Relaxed structures from a DFT study of C at the coincidence interface of Ir(111) with TiN(001)

They can include metastable forms and reference structures, such as a clean host or a free molecule. Learned potentials proposed many of the starting structures, and made any amorphous part.

A periodic cell (CIr96N44Ti44), relaxed in r2SCAN with the first 38 atoms held:
185
Lattice="-2.7187 9.4178 0 -10.8748 0 0 0.2571 1.3973 22.3014" pbc="T T T"
N -5.937 3.401 18.472
N -7.629 5.966 18.516
N -6.96 10.257 18.512
N -11.836 6.86 18.606
N -2.69 9.404 18.612
N -8.371 1.734 18.723
N -9.361 8.602 18.7
Ti -6.284 1.342 18.767
Ti -10.405 1.964 18.813
N -1.811 2.458 18.809
Ti -3.92 2.897 18.772
Ti -7.946 3.894 18.773
N -10.057 4.355 18.791
Ti -1.383 4.905 18.84
N -3.48 5.051 18.765
Ti -5.589 5.459 18.767
Ti -9.641 6.406 18.839
Ti -3.129 7.415 18.84
N -5.197 7.61 18.753
Ti -7.311 8.134 18.844
Ti -11.398 8.884 18.81
Ti -4.929 9.83 18.854
Ir -3.888 4.589 20.838
Ir -7.953 2.192 20.867
Ir -2.466 2.212 20.887
Ir -9.377 4.56 20.905
Ir -5.247 6.966 20.889
Ir -9.305 9.245 20.907
Ir -5.199 2.216 21.119
Ir -6.604 4.586 21.119
Ir -7.972 6.931 21.127
Ir -6.56 9.273 21.144
Ir -10.712 6.916 21.18
Ir -2.5 6.92 21.243
Ir -12.048 9.262 21.243
Ir -3.856 9.263 21.194
Ir -10.679 2.202 21.27
Ir -1.155 4.558 21.277
Ir -8.285 2.343 0.943
Ir -9.638 9.403 0.924
Ir -5.53 2.372 0.983
Ir -2.831 2.351 1.032
Ir -9.633 4.7 1.033
Ir -6.886 4.715 0.996
Ir -4.194 4.721 1.005
Ir -8.267 7.064 1.011
Ir -5.531 7.086 1.04
Ir -6.89 9.452 1.008
Ir -10.959 2.364 1.128
Ir -1.443 4.702 1.14
Ir -10.974 7.083 1.09
Ir -2.803 7.052 1.132
Ir -12.326 9.436 1.114
Ir -4.177 9.421 1.088
Ir -6.911 1.57 3.195
Ir -4.207 1.574 3.232
Ir -8.258 3.92 3.213
Ir -5.559 3.922 3.212
Ir -6.912 6.279 3.21
Ir -8.272 8.639 3.199
Ir -5.566 8.632 3.248
Ir -9.6 1.58 3.294
Ir -1.47 1.567 3.264
Ir -10.954 3.928 3.31
Ir -2.845 3.915 3.257
Ir -12.32 6.274 3.297
Ir -9.61 6.281 3.257
Ir -4.209 6.268 3.257
Ir -10.968 8.641 3.279
Ir -2.818 8.632 3.28
Ir -5.583 0.781 5.432
Ir -2.841 0.781 5.428
Ir -4.209 3.136 5.449
Ir -5.575 5.488 5.443
Ir -2.825 5.487 5.448
Ir -4.191 7.838 5.437
Ir -8.259 0.788 5.516
Ir -0.1 0.788 5.477
Ir -9.609 3.142 5.53
Ir -6.928 3.133 5.467
Ir -1.466 3.141 5.462
Ir -10.971 5.502 5.532
Ir -8.283 5.484 5.483
Ir -6.939 7.845 5.454
Ir -12.326 7.858 5.491
Ir -9.636 7.851 5.48
Ir -2.846 2.342 7.623
Ir -5.568 2.356 7.642
Ir -6.93 4.695 7.65
Ir -4.205 4.705 7.619
Ir -5.575 7.069 7.615
Ir -2.841 7.053 7.631
Ir -6.942 9.435 7.607
Ir -4.209 9.397 7.616
Ir -10.997 2.354 7.662
Ir -1.486 4.705 7.661
Ir -8.288 7.054 7.677
Ir -12.353 9.41 7.709
Ir -9.638 9.407 7.745
Ir -8.248 2.353 7.821
Ir -9.607 4.712 7.82
Ir -10.985 7.072 7.804
Ir -4.219 1.546 9.808
Ir -5.618 8.649 9.823
Ir -9.705 1.505 9.897
Ir -1.501 1.55 9.85
Ir -11.072 3.872 9.877
Ir -5.577 3.874 9.873
Ir -2.822 3.893 9.865
Ir -1.584 6.236 9.873
Ir -6.963 6.254 9.886
Ir -4.199 6.284 9.886
Ir -8.278 8.596 9.879
Ir -2.939 8.614 9.856
Ir -6.894 1.515 10.127
Ir -9.701 6.246 10.203
Ir -11.097 8.609 10.179
Ir -8.362 3.837 10.257
C -5.567 5.469 11.14
Ti -1.694 2.634 12.165
Ti -3.238 5.144 12.176
Ti -5.037 7.775 12.151
Ti -6.794 10.112 12.247
N -6.29 1.275 12.341
Ti -8.474 1.749 12.262
Ti -5.779 3.198 12.335
Ti -10.189 4.249 12.293
Ti -11.846 6.888 12.298
Ti -9.368 8.627 12.272
N -11.456 8.98 12.342
Ti -2.717 9.53 12.266
N -8.037 3.866 12.366
Ti -7.743 6.095 12.351
N -9.738 6.42 12.373
N -5.512 5.53 12.489
N -7.22 8.085 12.524
N -10.527 2.201 12.572
N -3.779 2.993 12.554
N -1.331 4.712 12.609
N -3.034 7.26 12.584
N -4.762 9.82 12.554
N -5.904 3.397 14.423
Ti -8.04 3.865 14.425
N -7.643 5.984 14.441
N -9.374 8.56 14.447
N -6.883 10.255 14.446
Ti -6.307 1.266 14.486
N -8.392 1.713 14.456
Ti -3.737 2.945 14.492
N -10.115 4.294 14.534
Ti -5.501 5.531 14.488
Ti -9.757 6.433 14.508
N -11.836 6.856 14.481
Ti -3.058 7.31 14.51
N -5.15 7.69 14.536
Ti -7.254 8.126 14.483
Ti -11.479 8.977 14.499
N -2.684 9.421 14.482
Ti -4.776 9.842 14.523
Ti -10.502 2.128 14.557
N -1.71 2.552 14.586
Ti -1.334 4.739 14.577
N -3.423 5.121 14.561
Ti -5.917 3.389 16.525
N -6.299 1.277 16.591
Ti -8.383 1.71 16.588
N -3.81 2.982 16.632
N -8.027 3.84 16.576
N -5.531 5.55 16.598
Ti -7.653 6.023 16.562
N -9.736 6.428 16.623
Ti -11.816 6.873 16.615
N -7.269 8.115 16.635
Ti -9.363 8.598 16.572
N -11.459 8.995 16.62
Ti -2.712 9.407 16.628
Ti -6.907 10.207 16.578
N -10.497 2.149 16.705
Ti -1.712 2.559 16.746
Ti -10.122 4.258 16.688
N -1.335 4.686 16.726
Ti -3.436 5.135 16.676
N -3.086 7.258 16.683
Ti -5.177 7.675 16.651
N -4.811 9.813 16.678

A periodic cell (CIr96N44Ti44), relaxed in r2SCAN with the first 38 atoms held:
185
Lattice="-2.7187 9.4178 0 -10.8748 0 0 0.2571 1.3973 22.3014" pbc="T T T"
N -5.937 3.401 18.472
N -7.629 5.966 18.516
N -6.96 10.257 18.512
N -11.836 6.86 18.606
N -2.69 9.404 18.612
N -8.371 1.734 18.723
N -9.361 8.602 18.7
Ti -6.284 1.342 18.767
Ti -10.405 1.964 18.813
N -1.811 2.458 18.809
Ti -3.92 2.897 18.772
Ti -7.946 3.894 18.773
N -10.057 4.355 18.791
Ti -1.383 4.905 18.84
N -3.48 5.051 18.765
Ti -5.589 5.459 18.767
Ti -9.641 6.406 18.839
Ti -3.129 7.415 18.84
N -5.197 7.61 18.753
Ti -7.311 8.134 18.844
Ti -11.398 8.884 18.81
Ti -4.929 9.83 18.854
Ir -3.888 4.589 20.838
Ir -7.953 2.192 20.867
Ir -2.466 2.212 20.887
Ir -9.377 4.56 20.905
Ir -5.247 6.966 20.889
Ir -9.305 9.245 20.907
Ir -5.199 2.216 21.119
Ir -6.604 4.586 21.119
Ir -7.972 6.931 21.127
Ir -6.56 9.273 21.144
Ir -10.712 6.916 21.18
Ir -2.5 6.92 21.243
Ir -12.048 9.262 21.243
Ir -3.856 9.263 21.194
Ir -10.679 2.202 21.27
Ir -1.155 4.558 21.277
Ir -8.246 2.341 0.947
Ir -9.598 9.402 0.937
Ir -2.794 2.346 1.04
Ir -5.491 2.376 0.979
Ir -9.596 4.699 1.036
Ir -6.851 4.713 0.992
Ir -4.16 4.715 1.007
Ir -8.231 7.059 1.015
Ir -5.499 7.083 1.039
Ir -6.852 9.455 1.004
Ir -10.919 2.363 1.121
Ir -1.409 4.699 1.137
Ir -2.769 7.048 1.13
Ir -10.934 7.08 1.083
Ir -12.286 9.437 1.102
Ir -4.141 9.416 1.093
Ir -6.85 1.561 3.203
Ir -4.154 1.562 3.232
Ir -8.201 3.913 3.222
Ir -5.502 3.911 3.216
Ir -6.861 6.275 3.212
Ir -8.216 8.632 3.205
Ir -5.512 8.626 3.25
Ir -9.541 1.571 3.287
Ir -1.415 1.559 3.265
Ir -10.9 3.924 3.304
Ir -2.79 3.906 3.257
Ir -12.263 6.272 3.291
Ir -9.555 6.279 3.263
Ir -4.153 6.262 3.252
Ir -10.907 8.637 3.271
Ir -2.756 8.626 3.274
Ir -2.772 0.77 5.433
Ir -5.507 5.46 5.424
Ir -2.755 5.474 5.435
Ir -4.119 7.828 5.427
Ir -10.899 0.782 5.465
Ir -8.178 0.776 5.52
Ir -5.509 0.776 5.474
Ir -9.52 3.143 5.49
Ir -6.848 3.118 5.476
Ir -4.138 3.118 5.454
Ir -1.394 3.132 5.458
Ir -10.893 5.493 5.521
Ir -8.202 5.479 5.495
Ir -12.255 7.843 5.485
Ir -9.556 7.838 5.508
Ir -6.868 7.838 5.455
Ir -10.883 2.348 7.636
Ir -2.744 2.332 7.619
Ir -4.116 4.694 7.61
Ir -1.391 4.689 7.647
Ir -5.478 7.038 7.586
Ir -2.759 7.031 7.619
Ir -6.837 9.405 7.627
Ir -4.108 9.389 7.598
Ir -5.46 2.333 7.705
Ir -6.834 4.676 7.691
Ir -8.192 7.032 7.714
Ir -12.27 9.407 7.678
Ir -8.154 2.342 7.795
Ir -9.52 4.701 7.808
Ir -10.9 7.058 7.78
Ir -9.543 9.389 7.794
Ir -2.742 3.915 9.846
Ir -4.136 6.242 9.803
Ir -5.485 8.537 9.825
Ir -2.767 8.589 9.828
Ir -9.58 1.509 9.875
Ir -4.085 1.509 9.883
Ir -1.343 1.571 9.864
Ir -10.968 3.868 9.862
Ir -5.419 3.896 9.856
Ir -12.348 6.234 9.866
Ir -6.802 6.252 9.863
Ir -8.196 8.577 9.944
Ir -10.98 8.609 10.132
Ir -6.776 1.518 10.158
Ir -8.205 3.869 10.229
Ir -9.598 6.234 10.223
C -5.214 9.998 11.153
Ti -3.463 5.114 12.101
Ti -1.719 2.789 12.188
Ti -5.167 7.474 12.194
Ti -2.635 9.547 12.223
N -6.363 1.315 12.332
Ti -8.451 1.768 12.28
Ti -5.915 3.436 12.304
Ti -10.171 4.285 12.276
Ti -7.678 6.018 12.276
Ti -11.949 6.856 12.307
Ti -9.433 8.543 12.302
N -11.513 8.978 12.348
Ti -4.367 0.835 12.435
N -8.056 3.876 12.373
N -9.771 6.412 12.37
N -7.31 8.118 12.491
N -4.895 9.871 12.466
N -10.558 2.224 12.575
N -3.846 3.026 12.581
N -1.385 4.732 12.601
N -5.537 5.534 12.557
N -3.113 7.221 12.554
N -5.954 3.428 14.448
N -7.676 5.982 14.444
N -9.42 8.561 14.449
N -2.736 9.425 14.449
Ti -6.358 1.304 14.488
N -8.43 1.726 14.464
Ti -10.544 2.132 14.53
Ti -3.778 3.002 14.495
Ti -8.086 3.892 14.484
N -10.147 4.303 14.531
Ti -5.547 5.533 14.511
Ti -9.78 6.423 14.49
N -11.877 6.855 14.476
Ti -3.112 7.317 14.493
N -5.196 7.696 14.502
Ti -7.298 8.1 14.469
Ti -11.52 8.966 14.499
Ti -4.839 9.836 14.477
N -6.954 10.279 14.472
N -1.749 2.574 14.57
Ti -1.358 4.754 14.568
N -3.463 5.127 14.595
Ti -5.939 3.4 16.542
N -6.325 1.28 16.594
Ti -8.403 1.699 16.586
N -3.825 2.988 16.64
N -8.048 3.844 16.589
N -5.548 5.56 16.636
Ti -7.674 6.047 16.578
N -9.754 6.43 16.616
Ti -11.849 6.884 16.611
Ti -5.192 7.669 16.645
N -7.29 8.12 16.627
Ti -9.389 8.593 16.567
N -11.482 8.996 16.623
Ti -2.738 9.411 16.613
N -4.828 9.82 16.637
Ti -6.93 10.21 16.56
N -10.52 2.151 16.698
Ti -1.731 2.565 16.74
Ti -10.143 4.262 16.691
N -1.355 4.689 16.726
Ti -3.451 5.141 16.692
N -3.104 7.265 16.675

A periodic cell (CIr96N44Ti44), relaxed in r2SCAN with the first 38 atoms held:
185
Lattice="-2.7187 9.4178 0 -10.8748 0 0 0.2571 1.3973 22.3014" pbc="T T T"
N -5.937 3.401 18.472
N -7.629 5.966 18.516
N -6.96 10.257 18.512
N -11.836 6.86 18.606
N -2.69 9.404 18.612
N -8.371 1.734 18.723
N -9.361 8.602 18.7
Ti -6.284 1.342 18.767
Ti -10.405 1.964 18.813
N -1.811 2.458 18.809
Ti -3.92 2.897 18.772
Ti -7.946 3.894 18.773
N -10.057 4.355 18.791
Ti -1.383 4.905 18.84
N -3.48 5.051 18.765
Ti -5.589 5.459 18.767
Ti -9.641 6.406 18.839
Ti -3.129 7.415 18.84
N -5.197 7.61 18.753
Ti -7.311 8.134 18.844
Ti -11.398 8.884 18.81
Ti -4.929 9.83 18.854
Ir -3.888 4.589 20.838
Ir -7.953 2.192 20.867
Ir -2.466 2.212 20.887
Ir -9.377 4.56 20.905
Ir -5.247 6.966 20.889
Ir -9.305 9.245 20.907
Ir -5.199 2.216 21.119
Ir -6.604 4.586 21.119
Ir -7.972 6.931 21.127
Ir -6.56 9.273 21.144
Ir -10.712 6.916 21.18
Ir -2.5 6.92 21.243
Ir -12.048 9.262 21.243
Ir -3.856 9.263 21.194
Ir -10.679 2.202 21.27
Ir -1.155 4.558 21.277
Ir -9.578 9.405 0.939
Ir -8.225 2.345 0.952
Ir -5.467 2.383 0.97
Ir -2.776 2.353 1.037
Ir -9.58 4.701 1.026
Ir -6.827 4.723 0.985
Ir -4.138 4.724 1.017
Ir -8.21 7.063 1.014
Ir -5.481 7.09 1.038
Ir -6.829 9.462 0.994
Ir -10.898 2.369 1.105
Ir -1.392 4.703 1.132
Ir -10.915 7.084 1.074
Ir -2.753 7.055 1.128
Ir -12.268 9.444 1.092
Ir -4.125 9.419 1.088
Ir -6.821 1.573 3.199
Ir -4.121 1.577 3.219
Ir -1.385 1.57 3.25
Ir -8.171 3.925 3.21
Ir -5.481 3.923 3.21
Ir -9.527 6.284 3.249
Ir -6.831 6.28 3.212
Ir -8.187 8.64 3.196
Ir -5.484 8.635 3.244
Ir -9.513 1.583 3.274
Ir -10.869 3.923 3.288
Ir -2.766 3.919 3.251
Ir -12.239 6.28 3.281
Ir -4.129 6.272 3.254
Ir -10.881 8.647 3.251
Ir -2.731 8.636 3.268
Ir -10.873 0.796 5.448
Ir -5.458 0.796 5.442
Ir -2.736 0.785 5.423
Ir -4.106 3.139 5.446
Ir -1.366 3.142 5.441
Ir -2.727 5.49 5.438
Ir -6.829 7.85 5.447
Ir -4.089 7.842 5.425
Ir -8.14 0.792 5.488
Ir -9.501 3.144 5.498
Ir -6.816 3.137 5.479
Ir -10.86 5.483 5.481
Ir -8.17 5.482 5.489
Ir -5.475 5.489 5.451
Ir -12.227 7.849 5.463
Ir -9.511 7.843 5.471
Ir -2.704 2.348 7.609
Ir -4.074 4.714 7.612
Ir -1.342 4.695 7.63
Ir -5.439 7.081 7.611
Ir -2.714 7.064 7.64
Ir -12.218 9.413 7.622
Ir -6.786 9.437 7.615
Ir -4.053 9.402 7.615
Ir -10.849 2.339 7.659
Ir -5.442 2.351 7.695
Ir -6.796 4.693 7.698
Ir -10.873 7.035 7.664
Ir -8.154 7.041 7.703
Ir -9.473 9.417 7.683
Ir -8.121 2.347 7.784
Ir -9.482 4.711 7.795
Ir -4.009 1.54 9.837
Ir -1.335 1.563 9.815
Ir -2.685 3.906 9.824
Ir -12.255 6.224 9.844
Ir -4.077 6.264 9.816
Ir -10.745 8.544 9.823
Ir -5.409 8.61 9.823
Ir -9.479 1.528 9.912
Ir -10.903 3.869 9.88
Ir -5.368 3.929 9.853
Ir -6.747 6.279 9.862
Ir -8.093 8.63 9.887
Ir -2.692 8.605 9.903
Ir -6.686 1.552 10.223
Ir -8.126 3.893 10.188
Ir -9.492 6.239 10.216
C -12.007 9.258 11.135
Ti -1.803 2.699 12.105
Ti -3.511 5.087 12.087
Ti -5.193 7.525 12.143
Ti -9.368 8.5 12.186
N -6.395 1.287 12.33
Ti -5.902 3.393 12.291
Ti -10.229 4.287 12.305
Ti -7.665 5.978 12.285
Ti -12.015 6.729 12.327
Ti -6.863 10.13 12.283
Ti -8.495 1.868 12.351
N -8.075 3.867 12.37
N -9.806 6.418 12.352
Ti -2.957 9.659 12.432
N -7.286 8.067 12.509
N -11.661 9.083 12.45
N -10.63 2.223 12.611
N -3.854 3.001 12.568
N -1.432 4.724 12.602
N -5.557 5.515 12.56
N -3.137 7.171 12.582
N -4.882 9.871 12.554
Ti -6.337 1.253 14.422
N -5.956 3.41 14.441
N -7.689 5.974 14.445
N -9.435 8.557 14.422
N -6.96 10.258 14.444
N -8.449 1.738 14.481
Ti -3.801 2.964 14.488
Ti -8.09 3.883 14.504
N -10.17 4.309 14.537
Ti -5.548 5.527 14.501
Ti -9.801 6.436 14.479
N -11.897 6.849 14.48
Ti -3.144 7.284 14.506
N -5.213 7.679 14.54
Ti -7.309 8.105 14.473
Ti -11.547 8.996 14.488
N -2.788 9.44 14.505
Ti -10.585 2.178 14.587
N -1.777 2.57 14.622
Ti -1.39 4.743 14.583
N -3.486 5.113 14.608
Ti -4.874 9.833 14.553
Ti -5.947 3.388 16.543
N -6.33 1.273 16.566
Ti -8.405 1.702 16.584
N -3.839 2.981 16.645
N -8.051 3.842 16.597
N -5.558 5.551 16.637
Ti -7.684 6.035 16.575
N -9.763 6.435 16.613
Ti -11.852 6.883 16.611
N -7.304 8.116 16.635
Ti -9.397 8.583 16.574
N -11.492 8.997 16.617
Ti -2.755 9.408 16.619
Ti -6.943 10.201 16.578
N -10.527 2.155 16.717
Ti -10.147 4.273 16.685
N -1.368 4.691 16.734
Ti -3.464 5.135 16.698
N -3.112 7.26 16.683
Ti -5.211 7.664 16.665
N -4.845 9.814 16.685
Ti -1.747 2.572 16.755

A periodic cell (CIr96N44Ti44), relaxed in r2SCAN with the first 38 atoms held:
185
Lattice="-2.7187 9.4178 0 -10.8748 0 0 0.2571 1.3973 22.3014" pbc="T T T"
N -5.937 3.401 18.472
N -7.629 5.966 18.516
N -6.96 10.257 18.512
N -11.836 6.86 18.606
N -2.69 9.404 18.612
N -8.371 1.734 18.723
N -9.361 8.602 18.7
Ti -6.284 1.342 18.767
Ti -10.405 1.964 18.813
N -1.811 2.458 18.809
Ti -3.92 2.897 18.772
Ti -7.946 3.894 18.773
N -10.057 4.355 18.791
Ti -1.383 4.905 18.84
N -3.48 5.051 18.765
Ti -5.589 5.459 18.767
Ti -9.641 6.406 18.839
Ti -3.129 7.415 18.84
N -5.197 7.61 18.753
Ti -7.311 8.134 18.844
Ti -11.398 8.884 18.81
Ti -4.929 9.83 18.854
Ir -3.888 4.589 20.838
Ir -7.953 2.192 20.867
Ir -2.466 2.212 20.887
Ir -9.377 4.56 20.905
Ir -5.247 6.966 20.889
Ir -9.305 9.245 20.907
Ir -5.199 2.216 21.119
Ir -6.604 4.586 21.119
Ir -7.972 6.931 21.127
Ir -6.56 9.273 21.144
Ir -10.712 6.916 21.18
Ir -2.5 6.92 21.243
Ir -12.048 9.262 21.243
Ir -3.856 9.263 21.194
Ir -10.679 2.202 21.27
Ir -1.155 4.558 21.277
Ir -8.266 2.355 0.945
Ir -9.618 9.414 0.927
Ir -5.507 2.384 0.975
Ir -2.813 2.362 1.033
Ir -9.616 4.712 1.029
Ir -6.864 4.728 0.987
Ir -4.176 4.732 1.006
Ir -8.248 7.073 1.007
Ir -5.513 7.098 1.035
Ir -6.867 9.466 1.001
Ir -10.938 2.375 1.12
Ir -1.426 4.711 1.136
Ir -10.954 7.095 1.084
Ir -2.788 7.066 1.125
Ir -12.305 9.448 1.095
Ir -4.157 9.43 1.088
Ir -6.879 1.585 3.197
Ir -4.183 1.586 3.227
Ir -8.228 3.934 3.204
Ir -5.532 3.934 3.203
Ir -9.588 6.306 3.249
Ir -6.885 6.296 3.201
Ir -4.18 6.284 3.249
Ir -5.539 8.649 3.243
Ir -8.244 8.659 3.189
Ir -9.569 1.593 3.281
Ir -1.442 1.583 3.258
Ir -10.929 3.944 3.298
Ir -2.82 3.93 3.253
Ir -12.293 6.295 3.286
Ir -10.935 8.661 3.268
Ir -2.784 8.65 3.27
Ir -2.804 0.806 5.42
Ir -4.176 3.154 5.437
Ir -1.437 3.16 5.45
Ir -8.238 5.505 5.433
Ir -5.539 5.513 5.431
Ir -2.792 5.511 5.43
Ir -6.9 7.871 5.434
Ir -4.152 7.863 5.421
Ir -10.939 0.807 5.46
Ir -8.224 0.808 5.507
Ir -5.546 0.81 5.452
Ir -9.572 3.153 5.495
Ir -6.893 3.151 5.469
Ir -10.942 5.531 5.5
Ir -12.297 7.878 5.487
Ir -9.599 7.868 5.496
Ir -10.953 2.371 7.648
Ir -2.798 2.366 7.614
Ir -6.846 4.692 7.647
Ir -4.162 4.738 7.602
Ir -1.45 4.737 7.642
Ir -5.505 7.109 7.589
Ir -2.798 7.078 7.633
Ir -4.162 9.428 7.605
Ir -6.883 9.46 7.608
Ir -5.522 2.384 7.67
Ir -9.646 4.697 7.694
Ir -8.244 7.129 7.663
Ir -12.314 9.445 7.701
Ir -8.2 2.344 7.838
Ir -10.966 7.119 7.819
Ir -9.591 9.436 7.751
C -8.33 5.468 8.987
Ir -4.142 1.557 9.829
Ir -1.435 1.572 9.834
Ir -2.79 3.941 9.831
Ir -4.178 6.282 9.818
Ir -5.563 8.634 9.805
Ir -9.652 1.549 9.916
Ir -11.043 3.888 9.882
Ir -5.446 3.923 9.86
Ir -1.528 6.267 9.878
Ir -2.874 8.65 9.854
Ir -8.235 8.681 9.909
Ir -6.794 6.323 9.953
Ir -6.838 1.561 10.219
Ir -11.055 8.633 10.207
Ir -8.259 3.865 10.334
Ir -9.691 6.299 10.329
Ti -1.75 2.669 12.124
Ti -3.447 5.124 12.112
Ti -5.121 7.582 12.142
N -6.328 1.278 12.34
Ti -8.475 1.683 12.328
Ti -5.848 3.334 12.275
Ti -10.212 4.235 12.312
Ti -11.942 6.878 12.346
Ti -9.359 8.541 12.265
Ti -2.803 9.542 12.274
Ti -6.814 10.088 12.263
N -8.051 3.828 12.417
Ti -7.588 6.01 12.359
N -9.75 6.406 12.421
N -11.479 8.953 12.354
N -7.233 8.057 12.543
N -4.807 9.813 12.546
N -10.572 2.192 12.581
N -3.815 3.002 12.563
N -1.382 4.698 12.613
N -5.501 5.528 12.584
N -3.087 7.224 12.582
Ti -6.306 1.264 14.448
N -5.921 3.395 14.444
N -6.906 10.246 14.44
N -8.412 1.696 14.466
Ti -3.763 2.937 14.477
Ti -8.06 3.846 14.464
N -10.139 4.282 14.541
Ti -5.51 5.498 14.497
N -7.645 5.96 14.462
Ti -9.764 6.406 14.482
N -11.866 6.838 14.486
Ti -3.097 7.309 14.519
Ti -7.258 8.111 14.496
N -9.386 8.551 14.451
Ti -11.493 8.963 14.495
N -2.715 9.409 14.478
Ti -4.808 9.834 14.508
Ti -10.535 2.116 14.554
N -1.739 2.545 14.598
Ti -1.367 4.737 14.552
N -3.446 5.108 14.604
N -5.168 7.679 14.558
Ti -5.922 3.374 16.547
N -6.307 1.269 16.577
Ti -8.391 1.69 16.582
N -3.82 2.975 16.64
N -8.038 3.831 16.587
N -5.536 5.547 16.641
Ti -7.667 6.026 16.578
N -9.744 6.425 16.617
Ti -11.822 6.88 16.613
N -7.281 8.111 16.643
Ti -9.37 8.585 16.581
N -11.468 8.987 16.621
Ti -2.732 9.409 16.628
Ti -6.916 10.2 16.582
N -10.51 2.145 16.708
Ti -10.139 4.245 16.697
N -1.346 4.678 16.728
Ti -3.447 5.128 16.698
N -3.094 7.255 16.688
Ti -5.185 7.665 16.666
N -4.821 9.808 16.676
Ti -1.724 2.559 16.752
